Relaxed structures from a DFT study of these cases:
- W on In's site with added H near the interface of amorphous HfO2 on amorphous In3GaZn2O8
- W on In's site near the interface of amorphous HfO2 on amorphous In3GaZn2O8

They can include metastable forms and reference structures, such as a clean host or a free molecule. Learned potentials proposed many of the starting structures, and made any amorphous part.

A periodic cell (Ga10Hf40In29O160WZn20, net moment 1 μB), relaxed in r2SCAN:
260
Lattice="11 0 0 0 11 0 0 0 26.6804" pbc="T T T"
O 4.36 5.743 0.315
In 1.756 9.261 0.285
O 5.091 0.016 0.536
O 3.511 8.261 0.732
Ga 0.83 4.092 0.761
O 10.51 5.398 0.901
In 9.627 1.833 0.97
Zn 5.098 1.893 1.098
O 0.46 7.757 1.12
O 7.002 5.303 1.435
Zn 6.931 7.408 1.432
O 7.442 9.662 1.476
O 8.883 7.354 1.565
In 9.641 9.401 1.821
O 0.577 2.614 1.909
O 0.727 10.188 1.924
In 1.869 0.949 2.046
O 1.957 5.04 2.01
In 4.878 9.508 1.987
In 3.697 6.493 2.118
Zn 7.242 0.393 2.331
In 8.896 5.277 2.324
O 3.574 2.16 2.399
Ga 0.773 6.463 2.428
O 9.248 0.41 2.519
Zn 5.977 4.118 2.53
O 6.412 2.25 2.564
O 9.129 3.203 2.752
O 5.42 7.604 2.772
O 3.155 10.409 2.97
Zn 3.037 3.783 3.303
O 2.164 7.326 3.325
O 4.605 5.014 3.501
O 5.826 10.675 3.582
O 10.543 5.889 3.669
Zn 4.325 0.891 3.789
In 1.591 9.237 3.779
O 10.316 9.076 3.911
Zn 7.798 2.381 3.986
In 10.975 3.41 3.958
O 0.704 1.279 4.235
O 7.913 5.631 4.218
In 9.992 0.103 4.579
In 5.819 6.593 4.686
In 9.295 7.369 4.702
O 1.867 3.811 4.839
O 7.338 8.096 4.925
O 8.058 0.669 5.023
O 3.567 1.385 5.435
In 6.689 9.942 5.387
O 7.102 3.073 5.67
O 9.811 3.684 5.65
Ga 8.113 4.655 5.833
O 3.91 6.891 5.768
O 1.917 9.167 5.85
In 1.596 1.43 6.164
In 2.643 5.241 6.152
O 6.369 5.492 6.364
O 4.786 9.707 6.42
O 10.786 0.112 6.588
O 10.014 7.995 6.555
Ga 3.439 8.438 6.615
Zn 5.52 3.571 6.73
Ga 4.268 0.442 6.856
In 7.635 1.438 7.043
Zn 0.385 9.261 7.019
O 7.465 10.363 7.295
O 5.567 1.571 7.436
O 3.833 4.119 7.384
O 8.857 5.404 7.423
O 1.011 5.588 7.362
In 10.568 4.037 7.67
O 2.703 0.394 7.806
O 0.888 2.377 7.925
Ga 9.261 7.129 7.933
O 9.134 2.332 8.109
Zn 6.698 5.998 8.187
O 3.003 8.126 8.473
In 10.423 0.675 8.609
O 6.484 3.988 8.671
O 7.685 7.62 8.731
Zn 1.516 6.689 8.841
O 0.51 9.691 9.008
In 6.962 9.614 9.136
Zn 2.157 2.135 9.346
In 4.5 4.434 9.37
O 10.516 7.099 9.36
In 2.665 10.036 9.433
Zn 5.418 1.366 9.457
O 4.867 10.472 9.655
O 7.278 1.273 9.758
In 8.094 3.355 9.784
O 10.063 4.301 9.794
O 5.601 6.24 9.831
O 8.96 10.082 9.827
O 4.003 2.526 9.918
O 2.895 5.693 9.922
Ga 10.272 8.841 10.248
In 4.08 7.412 10.488
O 10.452 1.179 10.602
O 2.293 0.603 10.697
Ga 9.811 5.922 10.809
O 6.157 8.818 10.987
O 1.583 3.079 11.107
O 8.055 5.266 11.244
O 1.394 7.178 11.193
In 8.512 0.637 11.324
In 7.048 7.023 11.431
O 9.205 7.746 11.458
O 3.26 9.046 11.473
Ga 4.951 10.148 11.623
In 2.021 4.999 11.723
O 8.534 2.726 11.819
In 10.634 2.997 11.811
Zn 0.848 0.386 11.933
O 0.369 9.464 11.915
In 3.426 2.032 11.979
O 3.878 4.095 12.164
O 10.858 5.196 12.181
O 5.189 0.925 12.272
O 5.078 6.769 12.518
W 1.403 8.136 12.706
O 7.539 10.651 12.797
Zn 7.999 4.197 12.963
O 10.629 1.238 13.218
Ga 4.872 5.096 13.258
O 2.21 6.309 13.435
In 9.017 8.879 13.39
O 2.389 0.92 13.498
O 5.035 9.817 13.612
O 0.002 7.513 13.693
O 6.309 4.101 13.79
O 7.511 7.393 13.752
O 0.986 3.649 13.886
Zn 5.683 8.012 13.974
Hf 6.222 0.424 14.167
O 2.464 8.637 14.182
Hf 0.146 5.426 14.309
Zn 3.263 10.425 14.347
O 9.253 4.541 14.375
Zn 9.712 0.044 14.622
Hf 0.937 1.834 14.793
O 4.282 5.265 15.035
O 5.09 1.944 15.124
O 7.979 0.505 15.301
Hf 3.069 6.873 15.313
Zn 8.209 6.689 15.445
O 0.478 10.779 15.456
O 4.808 7.926 15.701
O 10.282 2.288 15.792
Hf 5.74 3.885 15.787
O 1.553 5.607 15.884
O 10.046 6.034 16.083
O 5.735 10.721 16.114
O 2.35 2.243 16.215
O 6.902 5.474 16.332
O 3.035 10.593 16.293
O 7.433 2.853 16.391
Hf 9.232 3.865 16.366
Hf 4.237 1.153 16.842
Hf 1.262 9.714 16.909
O 2.203 7.817 16.976
O 7.621 7.98 16.96
Hf 5.767 8.943 17.17
Hf 7.79 0.968 17.253
O 4.488 3.432 17.323
O 0.092 4.131 17.549
O 10.702 8.287 17.45
Hf 0.562 6.38 17.555
O 9.49 10.739 17.658
Hf 2.016 3.345 17.842
O 8.669 4.752 18.13
O 5.903 1.31 18.254
O 9.142 2.117 18.324
Hf 7.089 6.041 18.294
Hf 8.974 8.861 18.361
O 5.309 7.439 18.465
O 4.486 9.951 18.538
O 7.194 10.082 18.474
O 1.25 10.704 18.613
O 3.305 1.884 18.678
O 2.151 5.201 18.692
O 0.836 2.206 19.106
O 5.993 4.783 19.223
Hf 10.411 0.643 19.293
Hf 5.188 3.015 19.418
Hf 10.051 3.74 19.406
O 10.703 5.956 19.465
O 8.316 7.23 19.47
Hf 3.77 8.246 19.598
O 1.64 7.835 19.786
O 9.988 9.535 20.018
Hf 5.923 10.826 20.014
Hf 2.458 0.758 20.163
O 6.787 2.389 20.47
Hf 1.558 5.847 20.598
O 4.489 1.085 20.737
O 9.772 2.041 20.744
O 8.658 4.568 20.654
O 3.707 6.544 20.658
O 2.735 9.836 20.853
O 0.442 4.078 21.037
O 5.096 9.109 20.963
O 0.581 0.273 21.058
O 4.324 3.728 21.144
Hf 9.315 6.385 21.12
Hf 0.716 9.14 21.209
O 7.349 10.675 21.355
O 2.276 2.022 21.758
O 0.129 7.05 21.837
Hf 7.519 3.457 21.933
Hf 0.276 2.236 22.124
O 8.051 7.642 22.073
Hf 4.433 5.524 22.261
O 6.452 5.196 22.376
O 2.271 5.673 22.505
Hf 4.156 2.2 22.672
Hf 3.899 9.212 22.69
Hf 8.233 9.553 22.657
O 10.243 9.424 22.809
O 1.973 8.607 22.857
O 8.924 5.405 23.041
O 4.196 0.111 23.158
O 6.211 2.377 23.227
O 8.925 2.648 23.265
O 4.809 7.413 23.278
O 4.043 4.08 23.635
O 0.598 0.723 23.747
O 0.45 3.312 23.844
Hf 7.313 6.595 23.794
Hf 1.371 6.88 23.818
O 8.634 10.947 24.243
O 7.315 8.661 24.256
O 3.229 1.901 24.601
Hf 9.722 4.261 24.566
Hf 7.541 1.728 24.674
Hf 10.524 10.271 24.711
O 6.151 0.213 24.929
O 10.969 5.935 24.913
O 3.784 9.246 24.883
O 5.793 5.82 24.982
O 2.832 6.323 25.03
Hf 4.143 0.18 25.309
Hf 1.171 1.918 25.297
O 0.607 8.526 25.254
O 8.031 3.538 25.473
O 8.463 6.242 25.465
Hf 3.856 4.307 25.608
Hf 4.518 7.392 25.596
Hf 7.303 9.912 26.083
O 10.857 0.573 26.226
O 10.586 3.13 26.2
O 9.306 9.165 26.217
O 5.302 3.14 26.34
O 2.159 3.546 26.296
Zn 6.744 4.691 26.316
Hf 10.069 7.141 26.36
O 2.397 0.332 26.525
O 6.082 8.291 26.547
O 7.947 0.981 26.631

A periodic cell (Ga10Hf40In29O160WZn20, charge +1), relaxed in r2SCAN:
260
Lattice="11 0 0 0 11 0 0 0 26.6804" pbc="T T T"
O 4.373 5.759 0.32
In 1.76 9.269 0.273
O 5.096 0.033 0.548
O 3.511 8.274 0.742
Ga 0.849 4.098 0.758
O 10.537 5.415 0.913
In 9.647 1.84 0.966
Zn 5.11 1.91 1.091
O 0.45 7.79 1.133
O 7.018 5.312 1.438
Zn 6.943 7.417 1.44
O 7.455 9.666 1.484
O 8.892 7.361 1.599
In 9.659 9.414 1.809
O 0.608 2.625 1.925
O 0.748 10.21 1.931
In 1.905 0.958 2.01
O 1.974 5.054 2.002
In 4.896 9.514 1.98
In 3.705 6.51 2.117
Zn 7.249 0.418 2.283
In 8.912 5.273 2.32
O 3.595 2.172 2.408
Ga 0.777 6.469 2.414
O 9.262 0.419 2.517
Zn 5.982 4.131 2.517
O 6.43 2.269 2.56
O 9.156 3.206 2.759
O 5.425 7.615 2.787
O 3.172 10.421 2.971
Zn 3.051 3.804 3.29
O 2.165 7.332 3.323
O 4.623 5.028 3.5
O 5.844 10.698 3.577
O 10.556 5.897 3.664
Zn 4.332 0.896 3.791
In 1.608 9.244 3.76
O 10.335 9.097 3.903
Zn 7.812 2.381 3.979
In 0.008 3.411 3.961
O 7.933 5.634 4.217
O 0.716 1.284 4.257
In 10.005 0.114 4.565
In 5.829 6.595 4.689
In 9.302 7.376 4.654
O 1.89 3.859 4.822
O 7.352 8.105 4.901
O 8.08 0.674 5.019
O 3.559 1.365 5.443
In 6.708 9.952 5.365
O 9.839 3.667 5.644
O 7.122 3.069 5.668
Ga 8.132 4.646 5.821
O 3.914 6.9 5.771
O 1.942 9.203 5.835
In 1.602 1.344 6.186
In 2.669 5.238 6.179
O 6.378 5.482 6.353
O 4.818 9.703 6.42
O 10.05 7.964 6.498
O 10.79 0.075 6.579
Ga 3.452 8.452 6.618
Zn 5.546 3.578 6.76
Ga 4.291 0.435 6.853
In 7.662 1.445 7.043
Zn 0.407 9.224 7.017
O 7.479 10.372 7.27
O 5.591 1.56 7.418
O 3.86 4.136 7.418
O 8.87 5.374 7.404
O 1.053 5.58 7.405
In 10.598 4.024 7.666
O 2.755 0.353 7.844
O 0.913 2.341 7.911
Ga 9.259 7.113 7.867
O 9.172 2.31 8.107
Zn 6.707 5.954 8.194
O 3.06 8.153 8.476
In 10.446 0.646 8.607
O 7.663 7.624 8.589
O 6.494 3.939 8.674
Zn 1.542 6.687 8.899
O 0.538 9.675 8.984
In 6.997 9.569 9.089
Zn 2.17 2.094 9.348
O 10.48 7.103 9.291
Zn 5.467 1.422 9.432
In 4.502 4.436 9.426
In 2.725 10.007 9.494
O 7.319 1.263 9.761
In 8.129 3.348 9.792
O 10.096 4.297 9.763
O 8.969 10.059 9.804
O 4.969 10.525 9.815
O 4.007 2.509 9.907
O 5.663 6.18 9.859
O 2.942 5.766 9.98
Ga 10.278 8.808 10.207
O 10.498 1.15 10.597
In 4.219 7.439 10.551
O 2.312 0.566 10.717
Ga 9.853 5.898 10.797
O 6.128 8.691 10.922
O 1.593 3.05 11.088
O 8.086 5.206 11.234
O 1.105 6.988 11.165
In 8.584 0.618 11.326
O 9.189 7.699 11.419
In 7.091 6.954 11.51
O 2.959 8.787 11.498
In 2.003 4.965 11.714
Ga 5.556 10.377 11.684
O 8.562 2.689 11.825
In 10.661 2.953 11.86
O 0.313 9.406 11.857
Zn 0.868 0.322 11.959
In 3.425 2.02 11.984
O 3.891 4.098 12.123
O 10.799 5.099 12.205
O 5.26 1.138 12.384
O 5.116 6.762 12.546
W 1.435 8.078 12.566
O 7.312 10.625 12.579
Zn 7.979 4.134 12.968
O 10.61 1.189 13.21
Ga 4.849 5.083 13.264
O 2.247 6.325 13.348
In 9.14 8.778 13.368
O 2.357 0.908 13.483
O 5.038 9.87 13.543
O 10.982 7.456 13.659
O 6.292 4.104 13.819
O 7.533 7.394 13.756
O 0.967 3.631 13.886
Zn 5.7 8.063 13.961
Hf 6.191 0.515 14.231
O 2.373 8.619 14.161
Hf 0.088 5.434 14.297
Zn 3.236 10.378 14.273
O 9.2 4.546 14.394
Zn 9.702 10.961 14.58
Hf 0.911 1.821 14.806
O 4.246 5.279 15.027
O 7.977 0.552 15.212
O 5.038 1.962 15.174
Hf 3.042 6.913 15.281
Zn 8.174 6.663 15.459
O 0.447 10.777 15.463
O 4.793 7.966 15.665
O 10.261 2.294 15.791
Hf 5.692 3.912 15.815
O 1.516 5.655 15.834
O 10.008 6.026 16.096
O 5.749 10.742 16.119
O 2.323 2.224 16.231
O 3.035 10.576 16.242
O 7.4 2.86 16.384
Hf 9.213 3.864 16.374
O 6.846 5.492 16.362
Hf 4.193 1.127 16.868
Hf 1.264 9.709 16.894
O 2.214 7.818 16.986
O 7.608 7.989 16.952
Hf 7.777 0.976 17.224
Hf 5.754 8.944 17.163
O 4.436 3.468 17.354
O 10.696 8.293 17.436
O 0.087 4.139 17.544
Hf 0.551 6.383 17.54
O 9.462 10.747 17.635
Hf 2.015 3.35 17.848
O 8.646 4.751 18.139
O 5.897 1.323 18.249
O 9.12 2.122 18.311
Hf 7.07 6.046 18.317
Hf 8.964 8.866 18.347
O 5.293 7.452 18.457
O 4.463 9.974 18.517
O 7.178 10.087 18.467
O 1.244 10.713 18.593
O 3.293 1.878 18.684
O 2.133 5.217 18.685
O 0.825 2.214 19.107
Hf 10.399 0.647 19.274
O 5.983 4.79 19.257
Hf 5.174 3.018 19.421
Hf 10.04 3.748 19.402
O 10.688 5.962 19.464
O 8.306 7.244 19.472
Hf 3.746 8.258 19.583
O 1.621 7.845 19.786
O 9.982 9.548 20.001
Hf 5.919 10.838 20.009
Hf 2.444 0.76 20.166
O 6.772 2.383 20.476
Hf 1.546 5.857 20.591
O 4.478 1.091 20.738
O 9.758 2.046 20.733
O 8.655 4.575 20.667
O 3.695 6.561 20.654
O 5.08 9.121 20.946
O 2.721 9.84 20.852
O 0.566 0.28 21.049
O 0.434 4.083 21.037
O 4.308 3.731 21.146
Hf 9.307 6.396 21.117
Hf 0.702 9.147 21.206
O 7.336 10.678 21.361
O 2.267 2.021 21.764
O 0.119 7.058 21.839
Hf 7.51 3.455 21.928
Hf 0.264 2.242 22.111
O 8.041 7.652 22.079
Hf 4.427 5.529 22.248
O 6.448 5.2 22.38
O 2.268 5.679 22.503
Hf 4.15 2.203 22.669
Hf 3.894 9.216 22.679
Hf 8.217 9.562 22.666
O 10.228 9.435 22.81
O 1.964 8.616 22.859
O 8.925 5.421 23.055
O 4.205 0.11 23.159
O 6.209 2.384 23.24
O 8.92 2.655 23.267
O 4.802 7.421 23.277
O 4.042 4.089 23.635
O 0.596 0.726 23.745
O 0.445 3.313 23.844
Hf 7.313 6.598 23.792
Hf 1.374 6.886 23.813
O 7.306 8.664 24.272
O 8.628 10.953 24.261
O 3.228 1.898 24.598
Hf 9.726 4.267 24.561
Hf 7.538 1.741 24.681
Hf 10.524 10.279 24.704
O 6.154 0.222 24.943
O 10.97 5.943 24.918
O 3.776 9.253 24.889
O 5.794 5.832 24.986
O 2.833 6.334 25.04
Hf 4.15 0.185 25.304
Hf 1.177 1.93 25.284
O 0.604 8.533 25.257
O 8.049 3.542 25.49
O 8.459 6.256 25.483
Hf 3.867 4.325 25.606
Hf 4.521 7.404 25.593
Hf 7.308 9.915 26.086
O 10.866 0.583 26.228
O 10.603 3.145 26.214
O 9.312 9.172 26.229
O 5.315 3.158 26.342
O 2.178 3.544 26.298
Zn 6.76 4.712 26.311
Hf 10.073 7.146 26.359
O 2.407 0.34 26.536
O 6.072 8.31 26.573
O 7.947 0.989 26.656

A periodic cell (Ga10Hf40In29O160WZn20, net moment 1 μB), relaxed in r2SCAN:
260
Lattice="11 0 0 0 11 0 0 0 26.6804" pbc="T T T"
In 1.754 9.237 0.239
O 4.38 5.732 0.325
O 5.119 10.992 0.455
Ga 0.848 4.087 0.735
O 3.507 8.255 0.712
O 10.523 5.401 0.902
In 9.643 1.825 0.964
Zn 5.179 1.858 1.049
O 0.433 7.788 1.12
O 7.033 5.281 1.434
Zn 6.928 7.357 1.394
O 8.87 7.351 1.549
O 7.409 9.683 1.483
In 9.621 9.399 1.794
O 0.719 10.241 1.842
In 1.952 0.963 1.876
O 0.628 2.596 1.897
O 1.974 5.074 1.94
In 4.931 9.51 1.932
In 3.699 6.513 2.114
In 8.922 5.274 2.344
Zn 7.268 0.394 2.394
O 3.639 2.161 2.35
Ga 0.769 6.462 2.405
O 9.265 0.401 2.507
O 6.472 2.254 2.523
Zn 5.973 4.101 2.501
O 9.185 3.201 2.745
O 5.44 7.613 2.748
O 3.18 10.433 2.838
Zn 3.059 3.793 3.204
O 2.149 7.358 3.297
O 4.629 5.023 3.468
In 1.559 9.293 3.608
O 5.802 10.684 3.583
O 10.548 5.924 3.667
Zn 4.267 0.873 3.788
O 10.304 9.069 3.866
Zn 7.828 2.439 3.973
In 0.024 3.337 3.982
O 7.928 5.631 4.225
O 0.669 1.261 4.316
In 9.987 0.055 4.597
In 5.846 6.593 4.638
O 1.899 3.931 4.702
In 9.34 7.373 4.731
O 8.056 0.685 4.968
O 7.375 8.088 4.951
In 6.69 9.934 5.35
O 3.55 1.347 5.468
O 9.788 3.632 5.63
O 3.89 6.937 5.611
O 1.951 9.551 5.624
O 7.081 3.104 5.667
Ga 8.126 4.665 5.839
In 2.659 5.258 6.088
In 1.596 1.046 6.213
O 6.367 5.514 6.345
Ga 3.357 8.523 6.339
O 4.816 9.691 6.424
O 10.101 7.939 6.605
O 10.75 10.911 6.637
Zn 5.524 3.626 6.824
Ga 4.336 0.439 6.861
In 7.683 1.468 6.957
Zn 0.602 9.097 7.115
O 7.497 10.395 7.242
O 0.999 5.436 7.304
O 5.614 1.606 7.423
O 3.847 4.273 7.442
O 8.867 5.343 7.456
In 10.599 3.909 7.634
O 2.84 0.312 7.92
O 0.908 2.204 7.92
O 2.415 8.19 7.92
Ga 9.297 7.058 7.957
O 9.134 2.318 8.123
Zn 6.553 6.072 8.134
In 10.407 0.588 8.604
Zn 1.48 6.607 8.727
O 6.385 4.106 8.788
O 7.69 7.586 8.777
In 7.086 9.68 9.097
O 0.589 9.741 9.171
Zn 5.474 1.457 9.403
Zn 2.184 2.017 9.368
O 10.575 7.075 9.368
In 4.353 4.571 9.475
In 2.779 9.886 9.481
O 5.363 6.493 9.69
O 5.068 10.512 9.748
O 7.321 1.309 9.778
In 8.065 3.412 9.769
O 10.083 4.285 9.804
O 9.056 10.112 9.786
O 4.034 2.563 9.893
O 2.709 5.819 10.068
Ga 10.365 8.841 10.294
O 10.521 1.204 10.572
In 3.814 7.605 10.666
O 2.433 0.53 10.777
Ga 9.819 5.917 10.805
In 6.959 7.053 11.007
O 1.688 3.131 11.125
O 8.008 5.297 11.188
O 6.734 9.114 11.197
In 8.587 0.694 11.292
O 9.156 7.685 11.324
O 1.324 7.529 11.467
In 10.688 3.057 11.642
Ga 5.425 10.371 11.605
O 8.586 2.773 11.824
Zn 0.868 0.331 11.862
In 3.592 2.115 11.935
In 1.991 5.053 11.937
O 3.97 4.268 12.072
O 10.841 5.268 12.226
O 10.854 9.562 12.19
O 5.543 1.112 12.306
O 5.178 6.905 12.442
O 2.463 9.571 12.778
Zn 8.061 4.271 12.946
O 8.046 10.759 13.038
W 1.212 8.318 13.06
In 8.93 8.84 13.059
O 10.866 1.446 13.153
Ga 4.946 5.237 13.241
O 5.16 9.937 13.494
O 2.702 1.286 13.607
O 2.084 6.564 13.589
O 6.358 4.216 13.77
O 1.189 3.955 13.93
O 10.602 7.631 13.919
Zn 5.726 8.1 13.94
O 7.587 7.657 14.01
Zn 3.322 10.537 14.249
Hf 6.342 0.513 14.263
O 9.223 4.697 14.428
Hf 0.074 5.605 14.445
Zn 9.768 0.773 14.705
Hf 1.175 2.109 14.685
O 4.288 5.356 14.992
O 1.855 8.51 14.995
O 5.187 1.99 15.121
O 8.055 0.495 15.409
O 0.451 10.97 15.371
Zn 8.27 6.737 15.534
Hf 3.064 6.941 15.577
O 4.794 8.064 15.633
O 10.388 2.485 15.653
Hf 5.783 3.952 15.764
O 1.508 5.717 16.055
O 5.764 10.754 16.089
O 3.069 10.697 16.175
O 2.422 2.368 16.259
O 10.018 6.024 16.273
O 7.465 2.861 16.36
Hf 9.229 3.934 16.438
O 6.935 5.494 16.377
Hf 1.28 9.774 16.669
Hf 4.265 1.224 16.835
O 7.625 7.994 17.007
Hf 5.777 8.967 17.177
Hf 7.783 0.986 17.344
O 4.611 3.463 17.327
O 2.525 7.765 17.442
O 10.792 8.323 17.413
O 0.072 4.119 17.644
O 9.48 10.723 17.652
Hf 0.602 6.437 17.763
Hf 1.968 3.354 17.929
O 8.596 4.689 18.223
O 5.904 1.312 18.256
O 9.202 2.106 18.274
Hf 7.056 6.063 18.349
Hf 9.01 8.85 18.33
O 5.291 7.421 18.401
O 4.459 9.941 18.489
O 7.197 10.082 18.48
O 1.284 10.715 18.481
O 3.334 1.91 18.666
O 2.15 5.168 18.806
O 0.869 2.163 19.149
Hf 10.467 0.581 19.251
O 5.949 4.852 19.329
Hf 5.208 3.033 19.42
Hf 3.565 8.166 19.37
Hf 10.01 3.698 19.465
O 10.642 5.883 19.546
O 8.329 7.231 19.48
O 1.438 7.721 19.778
O 9.989 9.521 19.995
Hf 5.884 10.73 20.026
Hf 2.483 0.693 20.09
O 6.809 2.455 20.458
O 4.503 1.066 20.705
O 9.793 1.952 20.72
O 8.67 4.541 20.733
Hf 1.502 5.787 20.699
O 3.609 6.619 20.674
O 2.703 9.718 20.722
O 5.084 9.074 20.892
O 0.623 0.199 21.014
O 4.276 3.715 21.127
O 0.439 4.011 21.073
Hf 9.271 6.377 21.168
Hf 0.682 9.091 21.213
O 7.329 10.687 21.359
O 2.282 1.95 21.709
O 0.082 6.991 21.918
Hf 7.466 3.48 21.976
Hf 0.293 2.153 22.093
O 8.002 7.65 22.082
Hf 4.406 5.514 22.217
O 6.416 5.213 22.377
Hf 4.138 2.171 22.637
O 2.264 5.647 22.564
Hf 3.907 9.137 22.58
Hf 8.194 9.564 22.663
O 1.962 8.575 22.819
O 10.21 9.413 22.795
O 4.188 0.04 23.084
O 8.868 5.413 23.086
O 6.181 2.365 23.224
O 8.898 2.641 23.256
O 4.819 7.378 23.262
O 4.045 4.071 23.618
O 0.599 0.685 23.714
O 0.439 3.265 23.813
Hf 7.262 6.615 23.807
Hf 1.355 6.885 23.854
O 8.628 10.957 24.229
O 7.275 8.68 24.263
O 3.218 1.85 24.531
Hf 9.729 4.227 24.539
Hf 7.528 1.73 24.67
Hf 10.501 10.266 24.697
O 3.764 9.204 24.84
O 6.148 0.205 24.874
O 10.941 5.915 24.915
O 5.769 5.799 24.99
O 2.815 6.321 25.066
Hf 4.143 0.131 25.224
O 0.584 8.513 25.231
Hf 1.177 1.911 25.254
O 8.049 3.539 25.468
O 8.408 6.293 25.49
Hf 3.887 4.31 25.596
Hf 4.505 7.387 25.594
Hf 7.273 9.931 26.088
O 10.858 0.585 26.192
O 10.605 3.134 26.193
O 9.287 9.178 26.214
O 5.33 3.121 26.295
O 2.189 3.508 26.273
Zn 6.768 4.695 26.31
Hf 10.034 7.129 26.362
O 2.406 0.306 26.458
O 7.947 0.983 26.61
O 6.067 8.289 26.554
